Relaxed structures from a DFT study of SiCl2 adsorbed on Si-terminated NiSi2(111)

They can include metastable forms and reference structures, such as a clean host or a free molecule. Learned potentials proposed many of the starting structures, and made any amorphous part.

A slab (Cl2Ni36Si73), relaxed in rev-vdW-DF2 with the first 54 atoms held:
111
Lattice="11.5344 0 0 -5.7672 9.9891 0 0 0 27.5" pbc="T T F"
Si 0 2.22 6
Si 3.845 2.22 6
Si 7.69 2.22 6
Si -1.922 5.55 6
Si 1.922 5.55 6
Si 5.767 5.55 6
Si -3.845 8.879 6
Si 0 8.879 6
Si 3.845 8.879 6
Ni 1.922 1.11 6.785
Ni 5.767 1.11 6.785
Ni 9.612 1.11 6.785
Ni 0 4.44 6.785
Ni 3.845 4.44 6.785
Ni 7.69 4.44 6.785
Ni -1.922 7.769 6.785
Ni 1.922 7.769 6.785
Ni 5.767 7.769 6.785
Si 0 0 7.57
Si 3.845 0 7.57
Si 7.69 0 7.57
Si -1.922 3.33 7.57
Si 1.922 3.33 7.57
Si 5.767 3.33 7.57
Si -3.845 6.659 7.57
Si 0 6.659 7.57
Si 3.845 6.659 7.57
Si 1.922 1.11 9.139
Si 5.767 1.11 9.139
Si 9.612 1.11 9.139
Si 0 4.44 9.139
Si 3.845 4.44 9.139
Si 7.69 4.44 9.139
Si -1.922 7.769 9.139
Si 1.922 7.769 9.139
Si 5.767 7.769 9.139
Ni 0 0 9.924
Ni 3.845 0 9.924
Ni 7.69 0 9.924
Ni -1.922 3.33 9.924
Ni 1.922 3.33 9.924
Ni 5.767 3.33 9.924
Ni -3.845 6.659 9.924
Ni 0 6.659 9.924
Ni 3.845 6.659 9.924
Si 0 2.22 10.709
Si 3.845 2.22 10.709
Si 7.69 2.22 10.709
Si -1.922 5.55 10.709
Si 1.922 5.55 10.709
Si 5.767 5.55 10.709
Si -3.845 8.879 10.709
Si 0 8.879 10.709
Si 3.845 8.879 10.709
Si -1.889 3.311 12.271
Si 1.962 3.318 12.275
Si 5.802 3.331 12.271
Si 0.027 6.642 12.279
Si 3.867 6.646 12.278
Si 7.706 6.629 12.271
Si -5.738 9.961 12.275
Si -1.888 9.969 12.279
Si 1.951 9.974 12.279
Ni 3.9 2.219 13.043
Ni -3.817 8.832 13.043
Ni 0.036 2.199 13.056
Ni 7.725 2.214 13.053
Ni -1.9 5.522 13.053
Ni 1.952 5.528 13.062
Ni 5.778 5.543 13.104
Ni 0.031 8.861 13.061
Ni 3.878 8.864 13.062
Si 1.977 1.078 13.743
Si 9.642 1.094 13.843
Si 0.029 4.421 13.843
Si 5.811 1.096 13.855
Si 3.862 4.419 13.906
Si 7.71 4.428 13.868
Si -1.889 7.738 13.855
Si 1.959 7.748 13.866
Si 5.793 7.765 13.906
Si 0.09 2.168 15.43
Si 3.925 2.208 15.442
Si 7.747 2.205 15.434
Si -1.881 5.507 15.434
Si -3.794 8.816 15.442
Si 0.046 8.853 15.448
Si 1.957 5.534 15.464
Si 5.774 5.546 15.495
Si 3.876 8.857 15.464
Ni 2.063 1.029 15.967
Ni 9.671 1.098 16.136
Ni 0.039 4.395 16.136
Ni 5.85 1.092 16.161
Ni 3.848 4.408 16.235
Ni 7.708 4.429 16.174
Ni -1.866 7.706 16.161
Ni 1.957 7.75 16.173
Ni 5.796 7.782 16.235
Si -1.89 3.311 16.88
Si 5.792 3.299 16.904
Si 0.045 6.603 16.898
Si 3.87 6.645 16.94
Si -3.806 6.654 16.904
Si -1.857 9.951 16.866
Si 1.994 9.979 16.898
Si 0.107 0.088 16.991
Si 1.9 3.193 16.99
Si 0.99 1.649 18.638
Cl 2.432 0.811 19.892
Cl -0.423 2.466 19.962

A slab (Cl2Ni36Si73), relaxed in rev-vdW-DF2 with the first 54 atoms held:
111
Lattice="11.5344 0 0 -5.7672 9.9891 0 0 0 27.5" pbc="T T F"
Si 0 2.22 6
Si 3.845 2.22 6
Si 7.69 2.22 6
Si -1.922 5.55 6
Si 1.922 5.55 6
Si 5.767 5.55 6
Si -3.845 8.879 6
Si 0 8.879 6
Si 3.845 8.879 6
Ni 1.922 1.11 6.785
Ni 5.767 1.11 6.785
Ni 9.612 1.11 6.785
Ni 0 4.44 6.785
Ni 3.845 4.44 6.785
Ni 7.69 4.44 6.785
Ni -1.922 7.769 6.785
Ni 1.922 7.769 6.785
Ni 5.767 7.769 6.785
Si 0 0 7.57
Si 3.845 0 7.57
Si 7.69 0 7.57
Si -1.922 3.33 7.57
Si 1.922 3.33 7.57
Si 5.767 3.33 7.57
Si -3.845 6.659 7.57
Si 0 6.659 7.57
Si 3.845 6.659 7.57
Si 1.922 1.11 9.139
Si 5.767 1.11 9.139
Si 9.612 1.11 9.139
Si 0 4.44 9.139
Si 3.845 4.44 9.139
Si 7.69 4.44 9.139
Si -1.922 7.769 9.139
Si 1.922 7.769 9.139
Si 5.767 7.769 9.139
Ni 0 0 9.924
Ni 3.845 0 9.924
Ni 7.69 0 9.924
Ni -1.922 3.33 9.924
Ni 1.922 3.33 9.924
Ni 5.767 3.33 9.924
Ni -3.845 6.659 9.924
Ni 0 6.659 9.924
Ni 3.845 6.659 9.924
Si 0 2.22 10.709
Si 3.845 2.22 10.709
Si 7.69 2.22 10.709
Si -1.922 5.55 10.709
Si 1.922 5.55 10.709
Si 5.767 5.55 10.709
Si -3.845 8.879 10.709
Si 0 8.879 10.709
Si 3.845 8.879 10.709
Si -1.885 3.308 12.268
Si 1.955 3.321 12.281
Si 5.799 3.309 12.265
Si -3.811 6.642 12.265
Si 0.04 6.641 12.275
Si 3.876 6.641 12.276
Si -5.743 9.965 12.281
Si -1.885 9.968 12.269
Si 1.957 9.964 12.275
Ni 7.723 2.201 13.045
Ni -1.889 5.53 13.045
Ni 5.809 5.525 13.049
Ni 0.038 2.197 13.058
Ni 3.88 2.194 13.056
Ni 1.962 5.546 13.096
Ni 3.867 8.846 13.096
Ni -3.805 8.861 13.056
Ni 0.04 8.856 13.072
Si 5.806 1.091 13.848
Si 9.648 1.088 13.848
Si 0.037 4.419 13.848
Si 3.887 4.413 13.838
Si 7.739 4.411 13.839
Si -1.887 7.745 13.849
Si 5.811 7.746 13.838
Si 1.96 1.088 13.856
Si 1.95 7.753 13.929
Si 0.062 2.184 15.443
Si 3.891 2.194 15.438
Si 7.746 2.192 15.411
Si -1.871 5.514 15.411
Si 5.88 5.484 15.408
Si -3.799 8.852 15.438
Si 0.043 8.854 15.448
Si 1.997 5.539 15.491
Si 3.891 8.819 15.491
Ni 9.665 1.07 16.143
Ni 0.061 4.413 16.142
Ni 3.925 4.404 16.13
Ni 5.838 7.718 16.13
Ni 1.976 1.079 16.161
Ni 5.816 1.088 16.151
Ni 7.778 4.389 16.156
Ni -1.879 7.738 16.151
Ni 1.926 7.766 16.315
Si 7.728 0.041 16.909
Si -1.848 3.287 16.867
Si 1.992 3.303 16.922
Si 5.83 3.306 16.89
Si -3.793 6.617 16.89
Si -0.017 6.605 16.909
Si -5.71 9.942 16.922
Si -1.876 9.962 16.886
Si 4.038 6.548 16.959
Si 2.55 7.402 18.492
Cl 1.635 6.023 19.75
Cl 3.283 8.886 19.749
